Relaxed point defects in CdGeIn2N4 (Pmn21)

Each is one defect in a periodic cell, named by the atoms that it adds and removes. Nearby atoms may have rearranged, and its site needn't be the most stable one. Unless it was free, the lattice is the bulk crystal's, which may come from another functional.

One N vacancy (Cd8Ge8In16N31, charge +3), relaxed in r2SCAN:
63
Lattice="6.992 5.8776 -5.5826 6.992 -5.8776 -5.5826 -6.992 5.8776 -5.5826" pbc="T T T"
N 6.99 5.088 -14.508
In 5.206 3.894 -13.967
In 8.738 3.93 -13.935
N 7.001 1.135 -12.101
N 1.946 4.001 -11.832
N 5.031 3.967 -11.828
N 8.945 3.952 -11.803
N 1.958 9.844 -11.809
N 3.536 0.748 -11.685
N 10.487 0.737 -11.725
N 3.505 6.627 -11.705
In 1.834 1.928 -11.599
In 5.266 1.929 -11.172
In 8.759 1.9 -11.176
Ge 3.503 4.832 -11.186
In 1.756 7.792 -11.178
Cd 6.999 4.879 -11.15
N 3.472 -1.132 -9.286
N 10.492 -1.123 -9.295
N 3.501 4.683 -9.314
N -1.499 1.942 -9.046
N 8.537 1.924 -9.031
N 5.498 1.955 -9.039
N -1.532 7.771 -9.043
N 1.543 7.777 -9.029
N 6.959 -0.728 -8.919
N -0.026 5.129 -8.934
N 6.995 5.125 -8.913
In 5.263 -1.931 -8.374
In 8.697 -1.851 -8.434
Cd 10.432 0.945 -8.385
Ge 7.016 1.063 -8.374
In 5.276 3.973 -8.356
In 8.73 3.964 -8.377
Cd 3.517 6.846 -8.405
Ge -0.001 6.943 -8.378
Cd 3.769 0.819 -8.321
In -1.746 3.986 -8.349
In 1.766 4.3 -8.261
Ge -0.338 0.836 -8.22
N 6.975 -4.755 -6.508
N -0.004 1.145 -6.472
N 6.995 1.145 -6.513
N 5.022 -1.924 -6.232
N -1.974 3.964 -6.214
N 1.954 3.951 -6.196
N 5.031 3.956 -6.219
N 3.484 0.744 -6.127
In 5.214 -3.968 -5.623
Ge 3.488 -1.068 -5.583
Cd 6.962 -0.933 -5.622
In -1.798 1.939 -5.554
In 5.242 1.912 -5.6
Ge -3.512 4.823 -5.573
Ge 3.52 4.835 -5.574
Cd 6.996 4.915 -5.628
Cd -0.038 4.955 -5.583
In 1.785 1.905 -5.55
N 3.5 -1.16 -3.72
N -1.534 1.913 -3.433
N 1.544 1.926 -3.388
Cd 3.535 0.903 -2.856
Ge -0.011 1.031 -2.81

One N vacancy (Cd8Ge8In16N31, charge -3), loosely relaxed in r2SCAN:
63
Lattice="6.992 5.8776 -5.5826 6.992 -5.8776 -5.5826 -6.992 5.8776 -5.5826" pbc="T T T"
N 6.908 5.024 -14.509
In 8.693 3.981 -13.964
In 5.232 3.864 -13.946
N 6.981 1.137 -12.091
N 1.976 3.931 -11.769
N 5.027 3.945 -11.799
N 8.955 3.951 -11.812
N 1.959 9.835 -11.801
N 10.478 0.74 -11.69
N 3.443 0.764 -11.71
N 3.493 6.63 -11.728
In 5.202 1.893 -11.17
In 8.744 1.905 -11.166
Ge 3.506 4.845 -11.151
Cd 0.023 4.918 -11.157
Cd 6.984 4.982 -11.23
In 1.774 7.785 -11.161
In 1.727 1.902 -10.911
N 10.479 -1.21 -9.285
N 3.454 -1.018 -9.269
N 3.577 4.882 -9.297
N -1.669 1.899 -9.034
N 5.534 1.939 -9.043
N 8.543 1.92 -9.016
N -1.514 7.678 -9.034
N 1.532 7.789 -9.014
N 7.001 -0.741 -8.911
N 0.123 5.014 -8.867
N 7.015 5.152 -8.936
Ge -0.02 1.041 -8.578
In 5.232 -1.85 -8.389
Cd 10.454 0.879 -8.396
Ge 7.017 1.05 -8.368
Cd 3.424 1.173 -8.42
In 1.957 3.745 -8.391
In -1.706 3.944 -8.375
In 5.284 3.983 -8.402
In 8.735 3.973 -8.377
Ge 0.041 6.842 -8.371
Cd 3.513 6.884 -8.372
In 8.707 -1.95 -8.338
N 0.007 1.166 -6.64
N 7.004 -4.701 -6.512
N 7.001 1.135 -6.497
N 5.03 -1.896 -6.237
N -1.984 3.98 -6.218
N 1.945 3.987 -6.207
N 5.019 3.95 -6.243
N 3.483 0.742 -6.146
In 5.219 -3.956 -5.604
Ge 3.493 -1.045 -5.582
In -1.74 1.904 -5.626
In 1.737 1.917 -5.631
In 5.22 1.896 -5.601
Ge 3.489 4.818 -5.566
Ge -3.515 4.856 -5.57
Cd 0.003 4.922 -5.609
Cd 6.975 4.952 -5.617
N 3.514 -1.147 -3.713
N 1.525 1.916 -3.479
N -1.53 1.978 -3.461
Cd 3.455 0.94 -2.802
Ge -0.004 1.075 -2.796

One N vacancy (Cd8Ge8In16N31, charge +1), relaxed in r2SCAN:
63
Lattice="6.992 5.8776 -5.5826 6.992 -5.8776 -5.5826 -6.992 5.8776 -5.5826" pbc="T T T"
N 6.992 5.107 -14.501
In 5.245 3.977 -13.954
In 8.739 3.977 -13.955
N 6.993 1.158 -12.081
N 1.947 3.967 -11.795
N 5.018 3.955 -11.804
N 8.967 3.956 -11.805
N 1.971 9.84 -11.814
N 3.497 0.753 -11.703
N 10.488 0.753 -11.703
N 3.505 6.629 -11.706
In 1.76 1.901 -11.175
Ge 3.489 4.838 -11.158
Cd 6.992 4.936 -11.186
In 1.776 7.794 -11.193
In 5.214 1.913 -11.148
In 8.772 1.913 -11.147
N 3.501 -1.151 -9.306
N 10.483 -1.151 -9.306
N 3.447 4.726 -9.287
N -1.523 1.909 -9.022
N 1.524 1.909 -9.023
N 5.457 1.918 -9.003
N 8.528 1.919 -9.003
N -1.541 7.778 -9.032
N 1.541 7.779 -9.032
N 6.992 -0.746 -8.895
N 6.992 5.121 -8.916
In 5.262 -1.915 -8.375
In 8.723 -1.915 -8.376
Cd 3.492 0.944 -8.398
Cd 10.491 0.944 -8.398
Ge 0.001 1.029 -8.372
Ge 6.992 1.048 -8.359
In -1.646 3.978 -8.411
In 1.646 3.979 -8.412
In 5.24 3.973 -8.38
In 8.745 3.973 -8.38
Cd 3.516 6.813 -8.391
Ge 0 7.017 -8.344
N 6.993 -4.732 -6.516
N 0.001 1.135 -6.51
N 6.992 1.123 -6.478
N -1.94 3.98 -6.261
N 1.942 3.979 -6.262
N 5.046 -1.911 -6.212
N 5.023 3.963 -6.231
N 3.489 0.751 -6.123
In 5.233 -3.977 -5.592
Ge 3.504 -1.04 -5.575
Cd 6.993 -0.966 -5.612
In -1.755 1.923 -5.604
In 1.757 1.922 -5.604
In 5.218 1.917 -5.61
Ge -3.486 4.833 -5.597
Ge 3.487 4.833 -5.597
Cd 0.001 4.939 -5.564
Cd 6.993 4.935 -5.617
N 3.546 -1.152 -3.703
N -1.533 1.919 -3.449
N 1.534 1.919 -3.449
Cd 3.476 0.936 -2.808
Ge 0.001 1.047 -2.802

One N vacancy (Cd8Ge8In16N31, charge -1), loosely relaxed in r2SCAN:
63
Lattice="6.992 5.8776 -5.5826 6.992 -5.8776 -5.5826 -6.992 5.8776 -5.5826" pbc="T T T"
N 6.989 5.121 -14.504
In 5.259 3.957 -13.983
In 8.723 3.958 -13.986
N 6.991 1.153 -12.097
N 1.989 3.976 -11.807
N 5.079 3.997 -11.814
N 8.907 3.997 -11.818
N 1.984 9.832 -11.812
N 3.544 0.722 -11.709
N 10.436 0.72 -11.717
N 3.574 6.649 -11.699
In 1.791 1.899 -11.191
In 5.242 1.929 -11.167
In 8.742 1.93 -11.169
Ge 3.525 4.845 -11.165
Cd 6.995 5.069 -11.194
In 1.8 7.784 -11.18
N 3.505 -1.149 -9.3
N 10.478 -1.148 -9.298
N 3.502 4.731 -9.301
N -1.551 1.918 -9.058
N 1.534 1.912 -9.044
N 5.458 1.921 -9.014
N 8.522 1.923 -9.017
N -1.534 7.784 -9.033
N 1.534 7.784 -9.034
N 6.992 -0.736 -8.921
N 0 5.125 -8.914
N 6.991 5.135 -8.907
In 5.266 -1.907 -8.377
In 8.719 -1.905 -8.37
Cd 3.486 0.946 -8.403
Cd 10.491 0.947 -8.403
Ge -0.014 1.054 -8.372
Ge 6.991 1.053 -8.366
In -1.739 3.955 -8.398
In 1.736 3.953 -8.394
In 5.26 3.972 -8.371
In 8.724 3.973 -8.373
Cd 3.495 6.818 -8.403
Ge 0 6.921 -8.383
N 6.99 -4.737 -6.477
N 6.994 1.144 -6.492
N 5.003 -1.899 -6.231
N -1.928 3.895 -6.237
N 1.929 3.893 -6.233
N 5.008 3.955 -6.227
N 3.421 0.774 -6.116
In 5.194 -3.976 -5.617
Ge 3.468 -1.03 -5.586
Cd 6.991 -0.958 -5.604
In -1.588 1.842 -5.573
In 1.597 1.843 -5.556
In 5.196 1.907 -5.597
Ge -3.458 4.796 -5.584
Ge 3.458 4.796 -5.584
Cd 0.001 4.947 -5.613
Cd 6.992 4.924 -5.609
N 3.488 -1.143 -3.721
N -1.538 1.916 -3.395
N 1.543 1.918 -3.381
Cd 3.499 0.94 -2.813
Ge 0.001 1.05 -2.753

One N vacancy (Cd8Ge8In16N31, charge +2, atomic moments summing to 0.6 μB), relaxed in r2SCAN:
63
Lattice="6.992 5.8776 -5.5826 6.992 -5.8776 -5.5826 -6.992 5.8776 -5.5826" pbc="T T T"
N 7.002 5.116 -14.507
In 5.235 3.917 -13.976
In 8.734 3.935 -13.945
N 7.001 1.134 -12.099
N 1.956 3.988 -11.815
N 5.037 3.967 -11.832
N 8.945 3.955 -11.805
N 1.961 9.843 -11.81
N 10.483 0.738 -11.714
N 3.509 0.757 -11.679
N 3.507 6.629 -11.711
In 1.798 1.935 -11.327
In 5.26 1.922 -11.181
In 8.756 1.903 -11.173
Ge 3.51 4.835 -11.182
Cd 6.997 4.905 -11.162
In 1.759 7.79 -11.182
N 3.474 -1.116 -9.283
N 10.49 -1.147 -9.306
N 3.502 4.705 -9.311
N -1.531 1.937 -9.036
N 5.48 1.943 -9.037
N 8.53 1.927 -9.025
N -1.519 7.762 -9.033
N 1.543 7.78 -9.033
N 6.979 -0.739 -8.926
N 0.003 5.098 -8.921
N 6.996 5.14 -8.908
In 5.259 -1.91 -8.379
In 8.708 -1.886 -8.401
Cd 3.626 0.904 -8.373
Cd 10.446 0.927 -8.397
Ge 7.004 1.053 -8.377
In -1.751 3.992 -8.363
In 1.754 4.017 -8.369
In 5.278 3.976 -8.368
In 8.73 3.973 -8.379
Cd 3.492 6.814 -8.396
Ge 0.019 6.911 -8.377
Ge -0.193 0.942 -8.288
N 6.988 -4.73 -6.49
N 6.993 1.144 -6.514
N -0.005 1.151 -6.483
N 5.021 -1.915 -6.233
N 1.962 3.938 -6.24
N -1.971 3.971 -6.218
N 5.036 3.956 -6.226
N 3.481 0.751 -6.145
In 5.208 -3.962 -5.618
Ge 3.487 -1.053 -5.589
Cd 6.968 -0.93 -5.613
In -1.788 1.937 -5.557
In 1.776 1.908 -5.551
In 5.234 1.907 -5.597
Ge -3.509 4.828 -5.572
Ge 3.506 4.824 -5.593
Cd -0.002 4.939 -5.61
Cd 6.995 4.926 -5.626
N 3.494 -1.133 -3.721
N -1.541 1.917 -3.422
N 1.539 1.926 -3.411
Cd 3.508 0.937 -2.821
Ge 0.001 1.052 -2.789

One Cd vacancy (Cd7Ge8In16N32, charge -2), relaxed in r2SCAN:
63
Lattice="6.992 5.8776 -5.5826 6.992 -5.8776 -5.5826 -6.992 5.8776 -5.5826" pbc="T T T"
N 6.994 5.122 -14.471
In 5.261 3.94 -13.926
In 8.728 3.94 -13.926
N 6.994 1.282 -12.16
N 1.971 3.966 -11.86
N 5.021 3.918 -11.779
N 8.968 3.918 -11.779
N 1.911 9.854 -11.821
N 3.471 0.743 -11.705
N 10.517 0.743 -11.706
N 3.517 6.616 -11.703
In 5.264 1.812 -11.165
In 8.725 1.811 -11.165
In 1.768 1.944 -11.173
Ge 3.492 4.817 -11.167
Cd 6.994 4.898 -11.195
In 1.781 7.798 -11.192
Cd 0.004 10.832 -11.165
N 3.462 -1.14 -9.3
N 10.526 -1.139 -9.301
N 3.475 4.724 -9.295
N -1.544 7.795 -9.053
N 1.548 7.795 -9.053
N -1.519 1.941 -9.018
N 1.523 1.942 -9.019
N 5.457 1.912 -9.01
N 8.532 1.912 -9.01
N 0.002 5.15 -8.966
N 6.994 -0.735 -8.854
N 6.994 5.134 -8.918
In 5.285 -1.877 -8.464
In 8.703 -1.877 -8.466
Cd 3.478 0.947 -8.396
Cd 10.51 0.947 -8.395
Ge 6.995 1.027 -8.364
Ge 0.003 1.051 -8.371
In 5.253 3.964 -8.393
In 8.735 3.964 -8.394
Cd 3.498 6.819 -8.4
Ge 0.002 6.941 -8.384
In -1.695 4.005 -8.304
In 1.699 4.005 -8.304
N 6.995 -4.717 -6.502
N 0.003 1.116 -6.501
N 6.994 1.175 -6.491
N 5.027 -1.912 -6.275
N -2.053 3.921 -6.234
N 2.06 3.919 -6.235
N 5.088 3.977 -6.237
N 3.481 0.738 -6.121
Cd 6.995 -0.94 -5.65
In 5.229 -3.935 -5.59
Ge 3.506 -1.061 -5.584
In -1.742 1.947 -5.594
In 1.748 1.946 -5.594
In 5.216 1.92 -5.61
Ge -3.518 4.812 -5.596
Ge 3.524 4.812 -5.597
N 3.521 -1.153 -3.713
N -1.534 1.913 -3.437
N 1.538 1.913 -3.437
Cd 3.498 0.941 -2.816
Ge 0.002 1.054 -2.789

One Cd vacancy (Cd7Ge8In16N32, charge -1, atomic moments summing to 0.7 μB), relaxed in r2SCAN:
63
Lattice="6.992 5.8776 -5.5826 6.992 -5.8776 -5.5826 -6.992 5.8776 -5.5826" pbc="T T T"
N 6.995 5.127 -14.48
In 5.267 3.938 -13.923
In 8.721 3.938 -13.923
N 6.995 1.246 -12.145
N 5.024 3.925 -11.78
N 8.966 3.925 -11.78
N 1.971 3.973 -11.846
N 1.926 9.842 -11.827
N 3.476 0.754 -11.701
N 10.513 0.755 -11.702
N 3.511 6.621 -11.704
In 5.273 1.826 -11.164
In 8.716 1.827 -11.163
In 1.766 1.949 -11.172
Ge 3.497 4.821 -11.165
Cd 6.994 4.898 -11.195
In 1.771 7.785 -11.187
N 3.466 -1.142 -9.289
N 10.522 -1.141 -9.289
N 3.484 4.735 -9.293
N -1.542 7.793 -9.05
N 1.546 7.793 -9.051
N -1.522 1.941 -9.016
N 1.527 1.941 -9.016
N 5.457 1.911 -9.01
N 8.533 1.912 -9.009
N 0.002 5.153 -8.963
N 6.995 -0.74 -8.873
N 6.994 5.139 -8.917
In 5.288 -1.875 -8.443
In 8.701 -1.875 -8.443
Cd 3.485 0.951 -8.394
Ge 6.995 1.023 -8.376
Cd 10.504 0.951 -8.393
Ge 0.002 1.053 -8.373
In -1.698 4.006 -8.353
In 1.702 4.007 -8.356
In 5.261 3.961 -8.405
In 8.728 3.962 -8.405
Cd 3.496 6.826 -8.395
Ge 0.003 6.945 -8.375
N 6.995 -4.72 -6.498
N 0.002 1.125 -6.502
N 6.994 1.174 -6.502
N 5.026 -1.904 -6.263
N -2.138 3.873 -6.28
N 2.145 3.873 -6.282
N 5.07 3.963 -6.245
N 3.485 0.744 -6.122
Cd 6.994 -0.933 -5.656
In 5.231 -3.929 -5.589
Ge 3.5 -1.057 -5.583
In -1.743 1.911 -5.576
In 1.748 1.91 -5.576
In 5.226 1.906 -5.603
Ge -3.544 4.846 -5.569
Ge 3.55 4.847 -5.569
Cd 6.994 4.96 -5.584
N 3.513 -1.143 -3.711
N -1.534 1.92 -3.431
N 1.539 1.92 -3.431
Cd 3.5 0.949 -2.811
Ge 0.002 1.058 -2.787

One Ge vacancy (Cd8Ge7In16N32, charge -4), relaxed in r2SCAN:
63
Lattice="6.992 5.8776 -5.5826 6.992 -5.8776 -5.5826 -6.992 5.8776 -5.5826" pbc="T T T"
N 6.992 4.957 -14.58
In 5.303 3.994 -13.968
In 8.682 3.994 -13.968
Cd 3.528 6.811 -13.968
N 6.993 1.166 -12.075
N 4.99 3.934 -11.806
N 8.996 3.934 -11.807
N 1.947 3.991 -11.825
N 1.991 9.823 -11.844
N 3.488 0.729 -11.723
N 10.499 0.729 -11.723
N 3.476 6.635 -11.69
In 5.198 1.899 -11.166
In 8.789 1.9 -11.166
Ge 3.482 4.842 -11.153
Cd 0.001 4.939 -11.158
Cd 6.993 4.962 -11.249
In 1.741 1.913 -11.095
In 1.767 7.805 -11.144
Cd 0.002 10.849 -11.145
N 3.504 -1.179 -9.304
N 10.482 -1.179 -9.305
N 3.519 4.802 -9.291
N 5.474 1.909 -9.025
N 8.512 1.909 -9.025
N -1.731 1.983 -9.046
N 1.731 1.983 -9.047
N -1.555 7.751 -9.002
N 1.556 7.752 -9.002
N 6.992 -0.738 -8.915
N 0.001 5.129 -8.887
N 6.993 5.114 -8.89
In 5.259 -1.912 -8.376
In 8.726 -1.911 -8.377
Cd 3.464 0.934 -8.386
Ge 6.993 1.055 -8.369
In -1.737 3.919 -8.392
In 1.739 3.918 -8.393
In 5.246 3.96 -8.4
In 8.74 3.961 -8.401
Cd 3.522 6.843 -8.387
Ge 0.001 6.921 -8.368
N 6.993 -4.714 -6.525
N 6.993 1.162 -6.496
N 0.001 1.099 -6.396
N 5.004 3.945 -6.26
N 5.047 -1.887 -6.241
N -1.946 3.978 -6.22
N 1.949 3.977 -6.221
N 3.518 0.757 -6.108
Ge 3.512 -1.036 -5.57
In -1.716 1.89 -5.64
In 1.718 1.89 -5.641
In 5.227 1.927 -5.561
Ge -3.484 4.821 -5.587
Ge 3.487 4.821 -5.588
Cd 0.001 4.929 -5.619
In 5.254 -3.965 -5.511
N 3.475 -1.075 -3.708
N -1.537 1.936 -3.428
N 1.538 1.936 -3.429
Cd 3.471 0.966 -2.805
Ge 0.001 1.054 -2.806

One Ge vacancy (Cd8Ge7In16N32, charge -3, atomic moments summing to 0.7 μB), loosely relaxed in r2SCAN:
63
Lattice="6.992 5.8776 -5.5826 6.992 -5.8776 -5.5826 -6.992 5.8776 -5.5826" pbc="T T T"
N 6.994 4.764 -14.645
Cd 3.519 6.834 -13.962
In 5.198 3.98 -13.909
In 8.79 3.977 -13.909
N 6.992 1.176 -12.07
N 4.988 3.943 -11.776
N 8.997 3.941 -11.776
N 1.947 3.995 -11.834
N 1.973 9.839 -11.823
N 3.497 0.73 -11.738
N 10.489 0.732 -11.737
N 3.475 6.638 -11.682
In 5.198 1.894 -11.151
In 8.785 1.893 -11.151
Cd 0.001 4.944 -11.164
Cd 6.992 4.953 -11.19
In 1.769 7.808 -11.152
In 1.759 1.924 -11.109
Ge 3.466 4.849 -11.139
N 3.522 -1.156 -9.307
N 10.464 -1.155 -9.309
N 3.492 4.796 -9.277
N -1.7 1.939 -9.055
N 1.707 1.939 -9.061
N 5.474 1.923 -9.015
N 8.513 1.924 -9.015
N -1.538 7.802 -9.004
N 1.539 7.799 -9.004
N 6.993 -0.722 -8.926
N 0.001 5.145 -8.891
N 6.992 5.118 -8.86
In 5.277 -1.909 -8.383
In 8.709 -1.906 -8.385
Cd 3.474 0.957 -8.381
Ge 6.993 1.066 -8.365
In -1.716 3.886 -8.395
In 1.715 3.882 -8.398
In 5.232 3.97 -8.394
In 8.75 3.97 -8.393
Cd 3.515 6.844 -8.4
Ge 0 6.935 -8.359
N 6.994 -4.686 -6.525
N 6.993 1.168 -6.492
N 0.001 1.054 -6.443
N 5.047 -1.884 -6.248
N -1.948 3.963 -6.225
N 1.95 3.964 -6.227
N 5.022 3.962 -6.24
N 3.519 0.761 -6.1
Cd 6.993 5.005 -5.661
Ge 3.527 -1.028 -5.557
In -1.701 1.873 -5.649
In 1.704 1.875 -5.649
In 5.225 1.932 -5.57
Ge -3.478 4.825 -5.595
Ge 3.481 4.826 -5.596
Cd 0 4.931 -5.627
In 5.238 -3.956 -5.525
N 3.5 -1.083 -3.695
N -1.536 1.937 -3.438
N 1.538 1.937 -3.437
Cd 3.479 0.967 -2.817
Ge 0.001 1.064 -2.807

One In vacancy (Cd8Ge8In15N32, charge -3), loosely relaxed in r2SCAN:
63
Lattice="6.992 5.8776 -5.5826 6.992 -5.8776 -5.5826 -6.992 5.8776 -5.5826" pbc="T T T"
N 6.988 5.12 -14.492
In 5.253 3.963 -13.979
In 8.729 3.97 -13.981
N 6.981 1.187 -12.083
N 5.019 3.962 -11.829
N 8.966 3.959 -11.827
N 1.947 4.063 -11.806
N 2.004 9.794 -11.815
N 3.54 0.677 -11.728
N 10.494 0.769 -11.671
N 3.513 6.658 -11.708
In 5.128 1.901 -11.193
In 8.755 1.916 -11.167
Ge 3.467 4.837 -11.193
Cd 6.976 4.887 -11.179
In 1.757 7.762 -11.177
Cd 0.147 10.986 -11.189
N 3.517 -1.2 -9.315
N 10.465 -1.169 -9.298
N 3.52 4.767 -9.305
N -1.543 1.902 -9.013
N 5.461 1.925 -9.032
N 8.521 1.912 -9.017
N -1.564 7.783 -9.021
N 1.517 7.788 -9.021
N 7.003 -0.757 -8.925
N -0.017 5.139 -8.909
N 6.992 5.107 -8.929
N 1.542 1.899 -8.802
Cd 3.456 0.941 -8.533
In 1.734 3.93 -8.487
In 5.275 -1.921 -8.372
Cd 10.486 0.915 -8.398
Ge 6.98 1.038 -8.377
In -1.739 3.96 -8.384
In 5.257 3.969 -8.355
In 8.722 3.965 -8.368
Cd 3.492 6.82 -8.365
Ge -0.025 6.928 -8.367
In 8.725 -1.989 -8.293
Ge 0.014 1.051 -8.344
N 6.998 -4.698 -6.554
N -0.045 1.067 -6.461
N 6.971 1.153 -6.51
N 1.975 3.999 -6.281
N 5.024 -1.912 -6.222
N 3.504 0.747 -6.162
N -1.907 3.915 -6.238
N 5.063 3.988 -6.2
In 1.749 1.926 -5.697
In 5.316 -3.976 -5.598
Ge 3.499 -1.032 -5.588
Cd 7.02 -0.998 -5.612
In -1.759 1.897 -5.568
In 5.212 1.921 -5.59
Ge -3.447 4.826 -5.614
Ge 3.499 4.835 -5.583
Cd 0.022 4.951 -5.621
N 3.487 -1.144 -3.719
N 1.489 1.911 -3.54
N -1.563 1.915 -3.441
Ge -0.016 1.045 -2.779
Cd 3.387 0.963 -2.728

One In vacancy (Cd8Ge8In15N32, charge -2, atomic moments summing to 0.7 μB), loosely relaxed in r2SCAN:
63
Lattice="6.992 5.8776 -5.5826 6.992 -5.8776 -5.5826 -6.992 5.8776 -5.5826" pbc="T T T"
N 6.991 5.125 -14.496
In 5.266 3.959 -13.984
In 8.727 3.972 -13.977
N 6.998 1.17 -12.081
N 1.927 4.198 -11.875
N 3.577 0.681 -11.751
N 5.019 3.936 -11.826
N 8.962 3.954 -11.826
N 1.992 9.807 -11.82
N 10.501 0.764 -11.671
N 3.478 6.621 -11.713
In 5.166 1.878 -11.176
In 8.763 1.911 -11.166
Ge 3.53 4.832 -11.15
Cd 6.987 4.882 -11.175
In 1.749 7.785 -11.167
Cd 0.149 11.005 -11.19
N 3.506 -1.187 -9.319
N 10.477 -1.163 -9.289
N 3.514 4.74 -9.287
N -1.538 1.908 -9.017
N 5.47 1.919 -9.019
N 8.525 1.907 -9.013
N -1.556 7.785 -9.021
N 1.526 7.787 -9.017
N 6.994 -0.764 -8.917
N -0.015 5.138 -8.908
N 6.99 5.111 -8.925
N 1.547 1.915 -8.774
Cd 3.46 0.945 -8.53
In 8.712 -1.996 -8.401
In 5.257 -1.929 -8.382
Cd 10.493 0.927 -8.41
Ge 6.989 1.033 -8.372
In 1.722 3.943 -8.429
In -1.744 3.96 -8.379
In 8.722 3.964 -8.374
Cd 3.492 6.818 -8.36
Ge -0.019 6.931 -8.365
Ge 0.011 1.051 -8.349
In 5.27 3.961 -8.34
N 7.001 -4.676 -6.559
N -0.059 1.058 -6.465
N 6.98 1.136 -6.5
N 5.015 -1.92 -6.233
N 3.509 0.743 -6.161
N -1.936 3.901 -6.236
N 1.971 3.996 -6.242
N 5.074 3.991 -6.192
In 1.748 1.907 -5.716
In 5.31 -3.973 -5.597
Ge 3.494 -1.036 -5.59
Cd 6.946 -0.965 -5.589
In -1.772 1.885 -5.577
In 5.211 1.922 -5.59
Ge -3.462 4.834 -5.613
Ge 3.507 4.836 -5.577
Cd -0.001 4.942 -5.623
N 3.488 -1.152 -3.724
N -1.564 1.908 -3.453
N 1.497 1.894 -3.545
Ge -0.017 1.046 -2.784
Cd 3.405 0.951 -2.745

One interstitial N atom (Cd8Ge8In16N33, charge +1, atomic moments summing to 1.4 μB), loosely relaxed in r2SCAN:
65
Lattice="6.992 5.8776 -5.5826 6.992 -5.8776 -5.5826 -6.992 5.8776 -5.5826" pbc="T T T"
N 6.983 5.113 -14.485
In 5.254 3.963 -13.953
In 8.712 3.951 -13.941
N 6.967 1.174 -12.053
N 2.266 4.144 -12.095
N 8.931 3.946 -11.796
N 5.117 3.98 -11.797
N 1.959 9.831 -11.78
N 3.487 0.736 -11.682
N 10.468 0.764 -11.699
N 3.553 6.712 -11.689
N 1.344 3.692 -11.312
In 5.205 1.921 -11.14
In 8.737 1.91 -11.139
Cd 7.047 4.939 -11.144
Ge 3.726 4.972 -11.125
In 1.762 7.782 -11.139
In 1.668 1.556 -11.007
N 3.487 -1.165 -9.268
N 10.509 -1.132 -9.328
N 3.5 4.737 -9.311
N -1.525 1.908 -8.999
N 5.449 1.909 -9.001
N 8.525 1.901 -8.988
N -1.555 7.792 -8.995
N 1.517 7.779 -8.999
N 6.953 -0.744 -8.906
N 1.553 1.839 -8.907
N 6.991 5.107 -8.893
N -0.038 5.134 -8.834
In 8.686 -1.91 -8.636
Cd 10.49 0.941 -8.39
Ge 6.985 1.049 -8.355
In 1.707 3.943 -8.433
In 5.26 3.954 -8.375
Cd 3.478 6.83 -8.367
In 5.245 -1.927 -8.344
Cd 3.538 0.902 -8.332
Ge -0.024 1.015 -8.315
In -1.765 3.94 -8.337
In 8.718 3.949 -8.342
Ge -0.02 6.935 -8.33
N 6.935 -4.83 -6.483
N -0.021 1.129 -6.46
N 6.973 1.189 -6.484
N 4.955 -1.949 -6.215
N -1.962 3.978 -6.201
N 1.947 3.963 -6.242
N 4.998 3.956 -6.249
N 3.493 0.731 -6.078
In 5.219 -3.98 -5.561
In 1.76 1.898 -5.615
In 5.184 1.951 -5.556
Ge 3.484 4.847 -5.612
Cd 6.944 4.834 -5.585
Cd -0.013 4.966 -5.637
Ge 3.447 -1.066 -5.547
Cd 6.631 -0.745 -5.467
In -1.72 1.973 -5.528
Ge -3.494 4.809 -5.548
N 3.479 -1.159 -3.681
N -1.537 1.906 -3.39
N 1.52 1.89 -3.437
Cd 3.477 0.935 -2.795
Ge -0.009 1.018 -2.768

One interstitial N atom (Cd8Ge8In16N33, charge +3), loosely relaxed in r2SCAN:
65
Lattice="6.992 5.8776 -5.5826 6.992 -5.8776 -5.5826 -6.992 5.8776 -5.5826" pbc="T T T"
N 6.994 5.015 -14.471
In 5.211 3.898 -13.956
In 8.774 3.896 -13.953
N 6.992 1.165 -12.097
N 1.964 4.003 -11.845
N 5.029 3.957 -11.826
N 8.955 3.957 -11.823
N 1.955 9.847 -11.804
N 3.53 0.738 -11.723
N 10.45 0.735 -11.728
N 3.511 6.639 -11.725
In 1.831 1.933 -11.441
In 5.243 1.921 -11.177
In 8.741 1.92 -11.177
Ge 3.51 4.83 -11.193
In 1.747 7.797 -11.185
Cd 6.991 4.823 -11.122
N -0.03 2.56 -9.678
N 3.484 -1.117 -9.303
N 10.498 -1.119 -9.305
N 3.519 4.729 -9.326
N -1.127 2.038 -9.17
N 1.088 2.057 -9.191
N 6.993 -0.713 -8.951
N 5.478 1.959 -9.041
N 8.51 1.959 -9.041
N -1.544 7.774 -9.045
N 1.543 7.774 -9.047
N 6.991 5.124 -8.909
N -0.001 5.173 -8.898
In 5.287 -1.886 -8.418
In 8.698 -1.886 -8.414
Ge 6.994 1.071 -8.384
In 5.267 3.984 -8.36
In 8.717 3.985 -8.361
Cd 3.49 6.824 -8.438
Ge 0 6.964 -8.373
Cd 3.732 0.841 -8.334
Cd 10.262 0.845 -8.34
In -1.786 4.184 -8.324
In 1.781 4.175 -8.331
Ge 0.001 0.763 -8.125
N 6.992 -4.75 -6.536
N 6.992 1.145 -6.525
N 0.002 1.088 -6.362
N 5.025 -1.874 -6.267
N -1.964 3.953 -6.222
N 1.966 3.951 -6.228
N 5.039 3.969 -6.22
N 3.482 0.762 -6.14
In 5.156 -3.944 -5.873
Ge 3.482 -1.047 -5.609
Cd 6.99 -0.929 -5.599
In 5.246 1.919 -5.6
Ge -3.513 4.83 -5.586
Ge 3.513 4.828 -5.588
Cd 6.993 4.945 -5.608
Cd 0.003 4.966 -5.617
In -1.79 1.925 -5.543
In 1.792 1.926 -5.543
N 3.471 -1.141 -3.742
N -1.541 1.929 -3.412
N 1.538 1.932 -3.414
Cd 3.497 0.954 -2.851
Ge 0.001 1.032 -2.821
